Relaxed surfaces of NdPdSn (P-62m)

Miller indices refer to the conventional cell with roughly a = 7.6 Å, c = 4.1 Å. A slab's termination, or an adsorbate's site, needn't be the most stable one. Unless it was free, the lattice is the bulk crystal's, which may come from another functional.

A (11-21) slab (9 Nd, 9 Pd and 9 Sn atoms), relaxed in RPBE with the first 9 atoms held:
27
Lattice="8.7965 0 0 -1.4113 8.6825 0 0 0 22.6221" pbc="T T F"
Pd 2.987 0.064 10.601
Pd -0.416 2.959 10.601
Nd 5.988 0.945 10.855
Nd -0.028 6.062 10.855
Sn 5.835 4.256 11.316
Sn 3.264 6.442 11.316
Nd 2.585 3.04 11.513
Sn 0.441 0.519 12.011
Pd 5.974 7.023 12.021
Pd 6.304 0.677 7.996
Pd -0.343 6.331 7.996
Nd 6.741 3.754 8.182
Nd 2.624 7.256 8.182
Sn 3.752 1.911 8.29
Sn 1.284 4.01 8.29
Nd 0.615 0.723 8.761
Sn 5.828 6.852 8.991
Pd 3.895 4.579 9.25
Pd 4.931 2.376 13.433
Pd 1.554 5.248 13.433
Nd 7.944 3.245 13.718
Nd 1.929 8.362 13.718
Nd 4.536 5.332 14.214
Sn 6.642 0.028 14.294
Sn -1.038 6.56 14.294
Pd 0.597 0.701 14.684
Sn 2.382 2.801 14.832

A (11-21) slab (9 Nd, 9 Pd and 9 Sn atoms), relaxed in RPBE with the first 14 atoms held:
27
Lattice="8.7965 0 0 -1.4113 8.6825 0 0 0 22.6221" pbc="T T F"
Sn 2.382 2.801 6.54
Pd 0.597 0.701 6.688
Sn 6.642 0.028 7.078
Sn -1.038 6.56 7.078
Nd 4.536 5.332 7.158
Nd 7.944 3.245 7.654
Nd 1.929 8.362 7.654
Pd 4.931 2.376 7.939
Pd 1.554 5.248 7.939
Sn 0.441 0.519 9.361
Pd 5.974 7.023 9.351
Nd 2.585 3.04 9.859
Sn 5.835 4.256 10.056
Sn 3.264 6.442 10.056
Nd 5.987 0.95 10.455
Nd -0.023 6.062 10.455
Pd 2.998 0.073 10.75
Pd -0.409 2.97 10.75
Pd 3.9 4.585 12.119
Sn 5.834 6.859 12.362
Nd 0.621 0.73 12.597
Sn 3.762 1.914 13.064
Sn 1.285 4.021 13.064
Nd 6.749 3.759 13.173
Nd 2.627 7.265 13.173
Pd 6.311 0.685 13.33
Pd -0.336 6.339 13.33

A (11-21) slab with C added as an adsorbate (1 C, 9 Nd, 9 Pd and 9 Sn atoms), relaxed in RPBE with the first 15 atoms held:
28
Lattice="8.7965 0 0 -1.4113 8.6825 0 0 0 22.6221" pbc="T T F"
Pd 6.304 0.677 6.746
Pd -0.343 6.331 6.746
Nd 6.741 3.754 6.932
Nd 2.624 7.256 6.932
Sn 3.752 1.911 7.04
Sn 1.284 4.01 7.04
Nd 0.615 0.723 7.511
Sn 5.828 6.852 7.741
Pd 3.895 4.579 8
Pd 2.987 0.064 9.351
Pd -0.416 2.959 9.351
Nd 5.988 0.945 9.605
Nd -0.028 6.062 9.605
Sn 5.835 4.256 10.066
Sn 3.264 6.442 10.066
Nd 2.542 2.989 10.319
Sn 0.399 0.47 10.663
Pd 5.98 7.031 10.706
Pd 5.017 2.488 12.225
Pd 1.651 5.351 12.225
C 1.475 1.732 12.325
Nd 8.083 3.115 12.46
Nd 1.78 8.477 12.461
Nd 4.703 5.529 12.987
Sn 6.396 0.14 13.075
Sn -0.888 6.334 13.075
Pd 0.27 0.315 13.394
Sn 2.601 3.058 13.69

A (11-21) slab with C added as an adsorbate (1 C, 9 Nd, 9 Pd and 9 Sn atoms), relaxed in RPBE with the first 15 atoms held:
28
Lattice="8.7965 0 0 -1.4113 8.6825 0 0 0 22.6221" pbc="T T F"
Pd 6.304 0.677 6.746
Pd -0.343 6.331 6.746
Nd 6.741 3.754 6.932
Nd 2.624 7.256 6.932
Sn 3.752 1.911 7.04
Sn 1.284 4.01 7.04
Nd 0.615 0.723 7.511
Sn 5.828 6.852 7.741
Pd 3.895 4.579 8
Pd 2.987 0.064 9.351
Pd -0.416 2.959 9.351
Nd 5.988 0.945 9.605
Nd -0.028 6.062 9.605
Sn 5.835 4.256 10.066
Sn 3.264 6.442 10.066
Nd 2.552 3.045 10.316
Pd 5.959 7.036 10.625
Sn 0.427 0.443 10.749
Pd 5.167 2.265 12.224
Pd 1.229 5.68 12.204
Nd 2.091 8.392 12.372
Nd -0.507 3.126 12.553
C 2.079 3.89 12.617
Nd 4.323 5.155 12.942
Sn 7.512 6.39 12.983
Sn 5.311 8.604 13.07
Pd 0.657 0.486 13.48
Sn 2.657 2.341 13.991

A (11-21) slab with C added as an adsorbate (1 C, 9 Nd, 9 Pd and 9 Sn atoms), relaxed in RPBE with the first 14 atoms held:
28
Lattice="8.7965 0 0 -1.4113 8.6825 0 0 0 22.6221" pbc="T T F"
Sn 2.382 2.801 6.54
Pd 0.597 0.701 6.688
Sn 6.642 0.028 7.078
Sn -1.038 6.56 7.078
Nd 4.536 5.332 7.158
Nd 7.944 3.245 7.654
Nd 1.929 8.362 7.654
Pd 4.931 2.376 7.939
Pd 1.554 5.248 7.939
Sn 0.441 0.519 9.361
Pd 5.974 7.023 9.351
Nd 2.585 3.04 9.859
Sn 5.835 4.256 10.056
Sn 3.264 6.442 10.056
Nd 6.026 0.977 10.448
Nd -0.053 6.057 10.558
Pd 3.035 0.069 10.715
Pd -0.398 2.931 10.819
Pd 3.977 4.599 12.116
Sn 5.669 6.926 12.258
Nd 0.677 0.405 12.691
C -1.027 6.534 12.752
Sn 3.828 1.893 13.02
Sn 1.484 3.782 13.141
Nd 6.916 4.036 13.181
Nd 2.683 7.287 13.239
Pd 6.381 0.775 13.286
Pd 0.344 6.018 14.137

A (11-21) slab (9 Nd, 9 Pd and 9 Sn atoms), relaxed in RPBE with the first 15 atoms held:
27
Lattice="8.7965 0 0 -1.4113 8.6825 0 0 0 22.6221" pbc="T T F"
Pd 6.304 0.677 6.746
Pd -0.343 6.331 6.746
Nd 6.741 3.754 6.932
Nd 2.624 7.256 6.932
Sn 3.752 1.911 7.04
Sn 1.284 4.01 7.04
Nd 0.615 0.723 7.511
Sn 5.828 6.852 7.741
Pd 3.895 4.579 8
Pd 2.987 0.064 9.351
Pd -0.416 2.959 9.351
Nd 5.988 0.945 9.605
Nd -0.028 6.062 9.605
Sn 5.835 4.256 10.066
Sn 3.264 6.442 10.066
Nd 2.576 3.03 10.189
Pd 5.982 7.032 10.634
Sn 0.403 0.472 10.738
Pd 4.926 2.368 12.164
Pd 1.549 5.238 12.161
Nd 7.955 3.222 12.461
Nd 1.913 8.368 12.458
Nd 4.539 5.333 12.932
Sn 6.642 0.003 12.994
Sn -1.06 6.548 12.987
Pd 0.603 0.701 13.411
Sn 2.395 2.809 13.546
